Relaxed structures from a DFT study of interstitial Zn in SiGe (F-43m)

They can include metastable forms and reference structures, such as a clean host or a free molecule. Learned potentials proposed many of the starting structures, and made any amorphous part.

A periodic cell (Ge128Si128Zn, charge +2), relaxed in HSE06:
257
Lattice="-11.1025 11.1025 11.1025 11.1025 -11.1025 11.1025 11.1025 11.1025 -11.1025" pbc="T T T"
Si 9.733 9.693 -9.693
Ge 8.338 8.315 -8.315
Si 9.726 6.928 -6.927
Si 6.96 9.693 -6.921
Ge 13.872 5.561 -5.561
Ge 8.324 5.549 -5.548
Ge 5.549 8.325 -5.538
Ge 11.105 8.329 -5.548
Ge 8.328 11.105 -5.538
Ge 5.553 13.88 -5.538
Si 4.167 4.16 -4.159
Si 9.711 4.161 -4.161
Si 15.278 4.183 -4.183
Si 6.942 6.936 -4.157
Si 12.492 6.942 -4.161
Si 4.164 9.715 -4.154
Si 9.718 9.711 -4.157
Si 6.938 12.489 -4.154
Si 4.159 15.269 -4.157
Ge 2.778 2.774 -2.774
Ge 8.322 2.776 -2.776
Ge 13.814 2.839 -2.839
Ge 5.55 5.55 -2.773
Ge 11.092 5.561 -2.781
Ge 2.775 8.326 -2.771
Ge 8.325 8.329 -2.772
Ge 5.551 11.102 -2.768
Ge 2.777 13.876 -2.772
Si 4.166 1.388 -1.388
Si 9.705 1.387 -1.387
Si 15.205 1.448 -1.448
Si 1.393 4.167 -1.391
Si 6.938 4.163 -1.386
Si 12.47 4.184 -1.375
Si 4.164 6.939 -1.387
Si 9.71 6.943 -1.384
Si 1.387 9.716 -1.387
Si 6.939 9.714 -1.384
Si 4.163 12.49 -1.384
Si 1.391 15.262 -1.384
Ge 2.782 0 0
Ge 8.32 0 0
Ge 13.823 0 0
Zn 16.654 0 0
Ge 19.484 0 0
Ge 0.012 2.777 0.003
Ge 5.551 2.776 0
Ge 11.089 2.778 -0.002
Ge 16.653 2.83 0
Ge 2.778 5.552 0.001
Ge 8.324 5.552 -0.001
Ge 13.876 5.564 -0.002
Ge 0 8.329 0.001
Ge 5.551 8.326 0
Ge 11.101 8.329 -0.001
Ge 2.775 11.102 0
Ge 8.327 11.102 0
Ge 0 13.876 -0.001
Ge 5.551 13.878 0
Ge 2.778 16.653 -0.001
Ge 0.013 19.427 -0.002
Si 4.166 -1.388 1.388
Si 9.705 -1.387 1.387
Si 15.205 -1.448 1.448
Si 1.397 1.387 1.387
Si 6.935 1.388 1.388
Si 12.472 1.409 1.41
Si 18.102 1.448 1.448
Si -1.368 4.184 1.375
Si 4.164 4.163 1.387
Si 9.708 4.167 1.392
Si 15.244 4.181 1.41
Si 1.391 6.943 1.384
Si 6.937 6.939 1.387
Si 12.487 6.945 1.392
Si -1.388 9.715 1.387
Si 4.163 9.714 1.385
Si 9.714 9.716 1.387
Si 1.387 12.489 1.387
Si 6.939 12.49 1.385
Si -1.385 15.26 1.392
Si 4.164 15.266 1.387
Si 1.394 18.038 1.392
Ge 2.778 -2.774 2.774
Ge 8.322 -2.776 2.777
Ge 13.814 -2.839 2.839
Ge 0.013 0.002 2.778
Ge 5.551 0 2.776
Ge 11.089 -0.002 2.778
Ge 16.653 0 2.831
Ge -2.713 2.839 2.839
Ge 2.78 2.776 2.777
Ge 8.323 2.774 2.774
Ge 13.866 2.787 2.788
Ge 0.01 5.561 2.781
Ge 5.552 5.55 2.774
Ge 11.099 5.554 2.774
Ge -2.775 8.331 2.777
Ge 2.777 8.328 2.773
Ge 8.327 8.326 2.771
Ge -0.001 11.103 2.774
Ge 5.551 11.102 2.769
Ge 2.775 13.879 2.771
Ge 8.325 13.876 2.773
Ge 0.002 16.651 2.774
Si 4.167 -4.16 4.16
Si 9.711 -4.162 4.162
Si 15.278 -4.184 4.184
Si 1.394 -1.392 4.167
Si 6.938 -1.387 4.164
Si 12.47 -1.375 4.184
Si -1.368 1.375 4.184
Si 4.164 1.386 4.164
Si 9.708 1.391 4.167
Si 15.244 1.409 4.182
Si -4.177 4.183 4.184
Si 1.39 4.161 4.162
Si 6.935 4.159 4.16
Si 12.479 4.175 4.175
Si -1.39 6.942 4.162
Si 4.159 6.936 4.158
Si 9.712 6.941 4.161
Si -4.165 9.715 4.164
Si 1.384 9.711 4.158
Si 6.938 9.715 4.154
Si -1.392 12.486 4.16
Si 4.164 12.489 4.154
Si -4.16 15.26 4.167
Si 1.389 15.264 4.161
Ge 8.324 -5.549 5.549
Ge 2.777 5.549 5.549
Ge 8.332 5.541 5.541
Ge -0.003 8.329 5.549
Ge 5.553 8.325 5.539
Ge 11.112 8.321 5.541
Ge 2.773 11.105 5.539
Ge 8.328 11.1 5.539
Ge -0.011 13.884 5.541
Ge 5.549 13.88 5.539
Ge 13.872 -5.561 5.562
Ge 5.55 -2.773 5.551
Ge 11.092 -2.781 5.562
Ge 2.778 0.001 5.552
Ge 8.324 -0.001 5.552
Ge 13.876 -0.002 5.565
Ge 0.01 2.781 5.562
Ge 5.552 2.773 5.551
Ge 11.099 2.773 5.554
Ge -2.771 5.561 5.562
Ge 13.88 5.554 5.554
Ge -5.551 8.329 5.552
Ge -2.778 11.103 5.551
Ge -5.553 13.876 5.552
Si 9.726 -6.928 6.928
Si 6.942 -4.158 6.936
Si 12.492 -4.162 6.942
Si 4.164 -1.387 6.939
Si 9.71 -1.384 6.943
Si 1.391 1.384 6.943
Si 6.937 1.387 6.939
Si 12.487 1.391 6.945
Si -1.39 4.161 6.942
Si 4.159 4.157 6.936
Si 9.712 4.16 6.941
Si -4.168 6.943 6.943
Si 1.376 6.928 6.928
Si 6.926 6.919 6.919
Si 12.493 6.941 6.941
Si -6.939 9.716 6.939
Si -1.394 9.711 6.936
Si 4.141 9.693 6.921
Si 9.734 9.727 6.919
Si -4.165 12.489 6.939
Si 1.367 12.478 6.919
Si 6.96 12.512 6.921
Ge 8.338 -8.315 8.315
Ge 5.549 -5.539 8.325
Ge 11.105 -5.549 8.329
Ge 2.775 -2.771 8.327
Ge 8.325 -2.773 8.329
Ge 0 0.001 8.33
Ge 5.551 0 8.327
Ge 11.101 -0.001 8.33
Ge -2.775 2.776 8.332
Ge 2.777 2.772 8.329
Ge 8.327 2.771 8.327
Ge -0.003 5.549 8.329
Ge 5.553 5.538 8.325
Ge 11.112 5.541 8.322
Ge -5.551 5.552 8.33
Ge -8.323 8.326 8.327
Ge -2.779 8.329 8.329
Ge 2.763 8.315 8.315
Ge 8.39 8.263 8.264
Ge -5.552 11.102 8.327
Ge -0.013 11.105 8.325
Ge 5.551 11.102 8.272
Si 9.732 -9.693 9.693
Si 6.96 -6.921 9.693
Si 4.164 -4.154 9.716
Si 9.718 -4.158 9.711
Si 1.387 -1.387 9.716
Si 6.939 -1.385 9.715
Si -1.388 1.386 9.716
Si 4.163 1.384 9.715
Si 9.714 1.387 9.716
Si -4.165 4.163 9.716
Si 1.384 4.157 9.711
Si 6.938 4.154 9.716
Si -6.939 6.939 9.716
Si -1.394 6.936 9.711
Si 4.141 6.921 9.693
Si 9.734 6.919 9.728
Si -9.706 9.715 9.716
Si -4.167 9.714 9.715
Si 1.369 9.693 9.693
Si 6.999 9.654 9.655
Ge 8.328 -5.539 11.105
Ge 5.551 -2.769 11.103
Ge 2.775 0 11.103
Ge 8.327 0 11.103
Ge -0.001 2.773 11.104
Ge 5.551 2.769 11.103
Ge 2.773 5.538 11.105
Ge 8.328 5.538 11.101
Ge -2.778 5.55 11.104
Ge -5.552 8.326 11.103
Ge -0.013 8.325 11.105
Ge 5.551 8.272 11.103
Si 6.938 -4.154 12.49
Si 4.163 -1.385 12.491
Si 1.387 1.387 12.489
Si 6.939 1.384 12.491
Si -1.392 4.16 12.487
Si 4.164 4.154 12.49
Si -4.165 6.939 12.489
Si 1.367 6.919 12.478
Si 6.96 6.921 12.512
Ge 5.553 -5.539 13.88
Ge 2.777 -2.773 13.877
Ge 0 -0.001 13.876
Ge 5.551 0 13.879
Ge 2.775 2.771 13.879
Ge 8.325 2.772 13.877
Ge -0.011 5.541 13.884
Ge 5.549 5.538 13.88
Ge -5.553 5.552 13.876
Si 4.159 -4.158 15.27
Si 1.391 -1.384 15.262
Si -1.385 1.391 15.26
Si 4.164 1.387 15.266
Si -4.16 4.167 15.26
Si 1.389 4.16 15.264
Ge 2.778 -0.001 16.653
Ge 0.002 2.773 16.652
Si 1.393 1.391 18.039
Ge 0.013 -0.002 19.428

A periodic cell (Ge128Si128Zn, charge +1, net moment 1 μB), relaxed in HSE06:
257
Lattice="-11.1025 11.1025 11.1025 11.1025 -11.1025 11.1025 11.1025 11.1025 -11.1025" pbc="T T T"
Si 9.735 9.699 -9.699
Ge 8.332 8.321 -8.321
Si 9.719 6.934 -6.934
Si 6.954 9.699 -6.918
Ge 8.324 5.55 -5.55
Ge 13.873 5.563 -5.563
Ge 11.103 8.329 -5.55
Ge 5.547 8.322 -5.541
Ge 8.331 11.106 -5.541
Ge 5.554 13.883 -5.541
Si 4.164 4.157 -4.157
Si 9.711 4.163 -4.163
Si 15.27 4.183 -4.183
Si 6.939 6.935 -4.158
Si 12.49 6.942 -4.163
Si 4.163 9.714 -4.157
Si 9.718 9.714 -4.158
Si 6.939 12.49 -4.157
Si 4.162 15.269 -4.158
Ge 2.776 2.772 -2.772
Ge 8.323 2.776 -2.776
Ge 13.82 2.833 -2.833
Ge 5.55 5.549 -2.773
Ge 11.09 5.563 -2.78
Ge 2.774 8.326 -2.772
Ge 8.323 8.33 -2.774
Ge 5.551 11.102 -2.772
Ge 2.778 13.875 -2.774
Si 4.164 1.387 -1.387
Si 9.708 1.388 -1.388
Si 15.21 1.443 -1.443
Si 1.392 4.167 -1.389
Si 6.938 4.163 -1.386
Si 12.47 4.183 -1.383
Si 4.164 6.939 -1.387
Si 9.708 6.945 -1.386
Si 1.388 9.716 -1.387
Si 6.937 9.716 -1.386
Si 4.164 12.489 -1.386
Si 9.714 12.489 -1.387
Si 1.393 15.26 -1.386
Si 6.937 15.265 -1.387
Ge 2.778 0 0
Ge 8.323 0 0
Ge 13.823 0 0
Zn 16.655 0.001 0
Ge 19.483 0 0
Ge 0.01 2.781 0.003
Ge 5.551 2.775 0
Ge 11.092 2.781 -0.003
Ge 16.653 2.83 0
Ge 2.778 5.553 0.001
Ge 8.323 5.553 -0.001
Ge 13.872 5.561 -0.003
Ge 0.001 8.33 0.001
Ge 5.551 8.327 0
Ge 11.1 8.33 -0.001
Ge 2.776 11.102 0
Ge 8.326 11.102 0
Ge 0.001 13.875 -0.001
Ge 5.551 13.877 0
Ge 2.778 16.652 -0.001
Ge 0.01 19.424 -0.003
Si 4.164 -1.387 1.387
Si 9.708 -1.388 1.388
Si 15.21 -1.443 1.443
Si 1.393 1.388 1.388
Si 6.937 1.387 1.387
Si 12.469 1.403 1.403
Si 18.097 1.443 1.444
Si -1.368 4.184 1.383
Si 4.164 4.163 1.387
Si 9.709 4.167 1.389
Si 15.25 4.184 1.404
Si 1.393 6.945 1.386
Si 6.937 6.939 1.387
Si 12.486 6.944 1.389
Si 4.164 9.716 1.386
Si 9.714 9.716 1.387
Si 1.388 12.489 1.387
Si 6.938 12.489 1.386
Si -1.385 15.261 1.389
Si 4.164 15.265 1.387
Si 1.392 18.038 1.389
Ge 2.776 -2.772 2.772
Ge 8.323 -2.777 2.777
Ge 13.821 -2.833 2.833
Ge 0.01 0.003 2.781
Ge 5.551 0 2.775
Ge 11.092 -0.003 2.781
Ge 16.653 0 2.83
Ge -2.719 2.833 2.833
Ge 2.778 2.776 2.777
Ge 8.325 2.772 2.772
Ge 13.872 2.781 2.782
Ge 5.552 5.549 2.773
Ge 0.011 5.563 2.78
Ge 11.101 5.552 2.773
Ge -2.775 8.33 2.777
Ge 2.778 8.33 2.775
Ge 8.327 8.326 2.773
Ge -0.002 11.103 2.773
Ge 5.551 11.102 2.773
Ge 2.774 13.879 2.773
Ge 8.323 13.875 2.775
Ge 0 16.653 2.773
Si 4.164 -4.157 4.157
Si 9.711 -4.164 4.164
Si 15.27 -4.184 4.184
Si 1.392 -1.389 4.167
Si 6.938 -1.387 4.163
Si 12.47 -1.383 4.184
Si -1.368 1.383 4.184
Si 4.164 1.386 4.163
Si 9.709 1.389 4.167
Si 15.25 1.403 4.184
Si -4.169 4.184 4.184
Si 1.39 4.163 4.164
Si 6.937 4.157 4.157
Si 12.484 4.169 4.169
Si -1.388 6.942 4.164
Si 4.162 6.935 4.159
Si 9.714 6.939 4.16
Si 1.384 9.714 4.159
Si 6.939 9.714 4.158
Si -1.395 12.489 4.157
Si 4.163 12.49 4.158
Si -4.163 15.261 4.167
Si 1.387 15.266 4.16
Ge 5.55 -2.773 5.55
Ge 5.552 2.773 5.55
Ge 8.331 5.539 5.54
Ge 5.554 8.322 5.541
Ge 11.114 8.322 5.54
Ge -2.779 11.103 5.55
Ge 2.77 11.106 5.541
Ge 8.331 11.099 5.541
Ge -0.012 13.882 5.54
Ge 5.547 13.883 5.541
Ge 8.324 -5.551 5.551
Ge 13.873 -5.563 5.563
Ge 11.09 -2.78 5.563
Ge 2.778 0.001 5.553
Ge 8.323 -0.001 5.553
Ge 13.872 -0.003 5.562
Ge 0.011 2.78 5.563
Ge 11.101 2.773 5.552
Ge -2.772 5.563 5.563
Ge 2.777 5.55 5.551
Ge 13.88 5.552 5.552
Ge -5.551 8.33 5.553
Ge -0.001 8.329 5.551
Ge -5.553 13.875 5.553
Si 9.719 -6.934 6.934
Si 6.939 -4.159 6.936
Si 12.49 -4.164 6.943
Si 4.164 -1.387 6.94
Si 9.708 -1.387 6.945
Si 1.393 1.386 6.945
Si 6.937 1.387 6.94
Si 12.486 1.389 6.944
Si -1.388 4.163 6.943
Si 4.162 4.158 6.936
Si 9.714 4.16 6.939
Si -4.166 6.945 6.945
Si 1.382 6.934 6.934
Si 6.934 6.919 6.919
Si 12.493 6.939 6.939
Si -6.939 9.716 6.94
Si -1.393 9.714 6.936
Si 4.147 9.699 6.919
Si 9.734 9.719 6.919
Si -4.165 12.489 6.94
Si 1.367 12.485 6.919
Si 6.954 12.506 6.919
Ge 8.332 -8.321 8.321
Ge 11.103 -5.551 8.329
Ge 5.547 -5.541 8.322
Ge 2.774 -2.773 8.326
Ge 8.323 -2.775 8.33
Ge 0.001 0.001 8.33
Ge 5.551 0 8.328
Ge 11.1 -0.001 8.33
Ge -2.775 2.776 8.33
Ge 2.778 2.774 8.33
Ge 8.327 2.772 8.326
Ge 5.554 5.541 8.322
Ge 11.114 5.539 8.323
Ge -5.551 5.553 8.33
Ge -0.001 5.55 8.329
Ge -8.324 8.326 8.326
Ge -2.777 8.33 8.33
Ge 2.769 8.321 8.321
Ge 8.384 8.27 8.27
Ge -5.552 11.102 8.328
Ge -0.011 11.106 8.322
Ge 5.551 11.102 8.273
Si 9.735 -9.699 9.699
Si 6.954 -6.919 9.699
Si 4.163 -4.158 9.715
Si 9.718 -4.159 9.714
Si 1.388 -1.387 9.716
Si 6.937 -1.386 9.716
Si 4.164 1.386 9.716
Si 9.714 1.387 9.716
Si 1.384 4.158 9.714
Si 6.939 4.157 9.715
Si -6.939 6.939 9.716
Si -1.393 6.935 9.714
Si 4.147 6.918 9.699
Si 9.734 6.919 9.72
Si -9.709 9.714 9.715
Si -4.166 9.716 9.716
Si 1.367 9.699 9.699
Si 6.994 9.659 9.659
Ge 8.331 -5.541 11.106
Ge 5.551 -2.773 11.103
Ge 2.776 0 11.103
Ge 8.326 0 11.103
Ge -0.002 2.773 11.104
Ge 5.551 2.772 11.103
Ge -2.779 5.549 11.104
Ge 2.77 5.541 11.106
Ge 8.331 5.541 11.1
Ge -5.552 8.327 11.103
Ge -0.011 8.322 11.106
Ge 5.551 8.273 11.103
Si 6.939 -4.158 12.491
Si 4.164 -1.386 12.49
Si 9.714 -1.387 12.489
Si 1.388 1.387 12.489
Si 6.938 1.386 12.49
Si -1.395 4.157 12.489
Si 4.163 4.157 12.491
Si -4.165 6.939 12.489
Si 1.367 6.919 12.486
Si 6.954 6.918 12.506
Ge 5.554 -5.541 13.883
Ge 2.778 -2.775 13.875
Ge 0.001 -0.001 13.875
Ge 5.551 0 13.878
Ge 2.774 2.772 13.879
Ge 8.323 2.774 13.875
Ge -0.012 5.539 13.883
Ge 5.547 5.541 13.883
Ge -5.553 5.553 13.875
Si 4.162 -4.159 15.27
Si 1.393 -1.386 15.26
Si 6.937 -1.387 15.266
Si -1.385 1.389 15.261
Si 4.164 1.387 15.266
Si -4.163 4.167 15.261
Si 1.387 4.16 15.266
Ge 2.778 -0.001 16.652
Ge 0 2.773 16.653
Si 1.392 1.389 18.038
Ge 0.01 -0.003 19.425

A periodic cell (Ge128Si128Zn), relaxed in HSE06:
257
Lattice="-11.1025 11.1025 11.1025 11.1025 -11.1025 11.1025 11.1025 11.1025 -11.1025" pbc="T T T"
Si 9.718 9.716 -9.711
Si 9.706 6.947 -6.94
Si 9.713 12.489 -6.938
Si 6.937 15.265 -6.938
Ge 8.323 5.554 -5.552
Ge 13.869 5.559 -5.555
Ge 5.551 8.329 -5.551
Ge 11.099 8.33 -5.552
Ge 8.324 11.103 -5.551
Ge 5.551 13.876 -5.551
Si 9.71 4.168 -4.165
Si 15.255 4.188 -4.154
Si 6.937 6.94 -4.164
Si 12.485 6.943 -4.165
Si 4.165 9.717 -4.163
Si 9.713 9.716 -4.164
Si 6.936 12.488 -4.163
Si 4.164 15.265 -4.164
Ge 2.777 2.777 -2.775
Ge 13.878 2.776 -2.776
Ge 5.552 5.548 -2.779
Ge 11.103 5.55 -2.778
Ge 2.78 8.332 -2.775
Ge 8.327 8.326 -2.778
Ge 5.551 11.103 -2.776
Ge 8.321 13.873 -2.775
Si 9.71 1.386 -1.384
Si 15.255 1.398 -1.364
Si 1.391 4.165 -1.386
Si 6.939 4.155 -1.396
Si 12.49 4.163 -1.388
Si 4.164 6.935 -1.392
Si 9.716 6.937 -1.391
Si 6.939 9.714 -1.39
Si 4.162 12.491 -1.39
Ge 2.778 0.001 0.003
Ge 8.323 -0.001 0.003
Ge 13.869 -0.004 0.008
Ge 19.437 0.004 0.008
Ge 0.012 2.779 0.013
Ge 5.552 2.772 -0.003
Ge 11.103 2.773 -0.001
Ge 16.657 2.784 0.008
Ge 8.33 5.539 -0.013
Ge 2.777 5.552 0.001
Ge 13.88 5.55 -0.001
Ge 0 8.33 0.001
Ge 5.555 8.319 -0.008
Ge 11.114 8.323 -0.013
Ge 2.767 11.107 -0.008
Ge 8.334 11.098 -0.008
Ge 5.546 13.886 -0.008
Ge 2.771 16.666 -0.013
Si 4.164 -1.387 1.389
Si 9.706 -1.389 1.396
Si 15.264 -1.389 1.39
Si 1.395 1.389 1.396
Si 6.937 1.387 1.389
Si 12.485 1.386 1.392
Si 18.042 1.389 1.39
Si -1.387 4.165 1.391
Si 4.164 4.159 1.383
Si 9.716 4.16 1.386
Si 15.267 4.168 1.392
Si 1.387 6.939 1.388
Si 6.941 6.919 1.368
Si 12.493 6.937 1.386
Si 4.153 9.705 1.363
Si 9.734 9.712 1.368
Si 1.367 12.493 1.368
Si 6.948 12.5 1.363
Si 4.16 15.286 1.368
Si 1.385 18.045 1.386
Ge 8.376 8.277 2.726
Ge 5.551 11.103 2.721
Ge 2.725 13.928 2.726
Ge 2.774 -2.773 2.775
Ge 8.321 -2.777 2.78
Ge 13.876 -2.777 2.778
Ge 19.424 -2.771 2.774
Ge 0.002 0.001 2.779
Ge 5.551 0 2.777
Ge 11.099 -0.001 2.779
Ge 16.653 0 2.775
Ge -2.775 2.777 2.778
Ge 2.78 2.777 2.78
Ge 8.327 2.774 2.775
Ge 13.882 2.771 2.774
Ge 5.555 5.543 2.767
Ge 11.114 5.539 2.772
Ge 0 5.552 2.778
Ge -2.775 8.332 2.78
Ge 2.775 8.327 2.776
Ge -0.009 11.107 2.767
Ge -0.013 16.666 2.772
Si 6.984 9.669 4.118
Si 4.117 12.536 4.117
Si 4.162 -4.161 4.162
Si 9.718 -4.159 4.165
Si 15.267 -4.162 4.164
Si 1.388 -1.387 4.165
Si 6.936 -1.388 4.165
Si 12.491 -1.386 4.164
Si 18.039 -1.386 4.163
Si 4.165 1.388 4.165
Si 9.713 1.387 4.165
Si 15.267 1.386 4.163
Si 1.383 4.159 4.165
Si 6.939 4.161 4.162
Si 12.498 4.155 4.163
Si -1.393 6.935 4.165
Si 4.153 6.915 4.154
Si 9.734 6.919 4.161
Si -4.164 9.717 4.165
Si 1.363 9.705 4.153
Si -1.391 12.491 4.162
Si -4.165 15.265 4.165
Si 1.367 15.286 4.161
Ge 8.334 5.543 5.547
Ge 11.11 8.319 5.547
Ge -0.009 13.886 5.547
Ge 8.334 -5.543 5.555
Ge 13.881 -5.548 5.552
Ge 5.551 -2.776 5.551
Ge 11.105 -2.772 5.552
Ge 2.777 0 5.551
Ge 8.324 0 5.551
Ge 13.879 0 5.551
Ge -0.004 2.772 5.552
Ge 5.551 2.776 5.551
Ge 11.105 2.772 5.55
Ge -2.78 5.548 5.552
Ge 2.767 5.543 5.555
Ge 13.881 5.548 5.55
Ge -5.552 8.329 5.551
Ge -0.009 8.319 5.555
Ge 5.551 8.272 5.551
Ge -2.776 11.103 5.551
Ge 2.72 11.103 5.551
Zn 5.55 11.103 5.551
Ge 8.381 11.103 5.551
Ge -5.552 13.876 5.551
Ge 5.551 13.933 5.551
Si 9.734 -6.919 6.941
Si 6.939 -4.161 6.94
Si 12.498 -4.155 6.94
Si 4.165 -1.388 6.937
Si 9.713 -1.387 6.938
Si 1.388 1.387 6.938
Si 6.936 1.388 6.937
Si 12.491 1.386 6.938
Si -1.397 4.155 6.94
Si 4.162 4.161 6.94
Si 9.718 4.159 6.937
Si -4.165 6.94 6.937
Si 1.367 6.919 6.941
Si 6.948 6.915 6.949
Si 12.494 6.935 6.937
Si -1.391 9.714 6.94
Si 9.738 9.705 6.949
Si -4.164 12.489 6.937
Si 1.363 12.5 6.949
Si -6.939 15.265 6.938
Si 4.117 9.669 6.985
Si 6.984 12.536 6.985
Ge 5.555 -5.543 8.335
Ge 11.114 -5.539 8.33
Ge 2.78 -2.777 8.322
Ge 8.327 -2.773 8.328
Ge 0.002 -0.001 8.323
Ge 5.551 0 8.325
Ge 11.099 0.001 8.323
Ge 2.774 2.774 8.328
Ge 8.321 2.777 8.322
Ge 13.876 2.777 8.325
Ge -0.013 5.539 8.33
Ge 5.546 5.543 8.335
Ge -5.553 5.554 8.323
Ge 11.101 5.552 8.324
Ge -2.779 8.326 8.328
Ge 8.326 8.327 8.327
Ge -5.552 11.103 8.325
Ge -0.009 11.099 8.335
Ge -2.775 13.873 8.322
Ge 8.376 -8.277 8.376
Ge 2.725 8.277 8.377
Ge 5.551 11.103 8.382
Si 9.734 -9.712 9.734
Si 6.941 -6.919 9.734
Si 4.164 -4.159 9.719
Si 9.716 -4.16 9.716
Si 1.395 -1.389 9.707
Si 6.937 -1.387 9.714
Si 12.485 -1.386 9.711
Si -1.384 1.386 9.711
Si 4.164 1.387 9.714
Si 9.706 1.389 9.707
Si -4.166 4.168 9.711
Si 1.385 4.16 9.716
Si 6.937 4.159 9.719
Si 12.488 4.165 9.711
Si -6.941 6.947 9.707
Si -1.392 6.937 9.716
Si 4.16 6.919 9.734
Si 9.714 6.939 9.714
Si -9.711 9.716 9.719
Si -4.165 9.716 9.714
Si 1.367 9.712 9.734
Si 6.948 9.705 9.739
Si -6.939 12.489 9.714
Ge 8.33 -5.539 11.115
Ge 5.552 -2.772 11.105
Ge 2.778 -0.001 11.1
Ge 8.323 0.001 11.1
Ge -0.002 2.773 11.103
Ge 5.549 2.772 11.105
Ge 11.089 2.779 11.09
Ge 2.771 5.539 11.115
Ge -2.779 5.55 11.103
Ge 8.324 5.552 11.101
Ge -5.553 8.33 11.1
Ge -0.013 8.323 11.115
Ge 5.547 8.319 11.111
Ge 11.101 8.329 11.101
Si 6.939 -4.155 12.498
Si 4.164 -1.386 12.491
Si 9.71 -1.386 12.486
Si 1.391 1.386 12.486
Si 6.937 1.386 12.491
Si -1.389 4.163 12.491
Si 4.162 4.155 12.498
Si 9.711 4.165 12.488
Si -4.166 6.943 12.486
Si 1.385 6.937 12.494
Si 6.937 6.935 12.494
Ge 5.552 -5.548 13.882
Ge 2.777 -2.777 13.877
Ge 0.007 -0.004 13.87
Ge 5.551 0 13.88
Ge -2.776 2.776 13.878
Ge 2.774 2.771 13.883
Ge 8.324 2.777 13.877
Ge 5.549 5.548 13.882
Ge -5.556 5.559 13.87
Ge -0.002 5.55 13.881
Si 4.164 -4.162 15.267
Si 1.389 -1.389 15.265
Si -1.364 1.398 15.256
Si 4.162 1.386 15.268
Si -4.154 4.188 15.256
Si 1.391 4.168 15.268
Ge 2.775 0 16.654
Ge 0.007 2.784 16.658
Si 4.162 -1.386 18.04
Si 1.389 1.389 18.043
Ge 2.774 -2.771 19.425
Ge 0.007 0.004 19.438
